Relaxed crystal structures

VFeCo2 (P4/mmm), relaxed in r2SCAN:
{"group": "P4/mmm", "cell": {"a": 2.847, "c": 5.789}, "sites": [["V", "1a", 0, 0, 0], ["Fe", "1b", 0, 0, 0.5], ["Co", "2h", 0.5, 0.5, 0.2581]]}
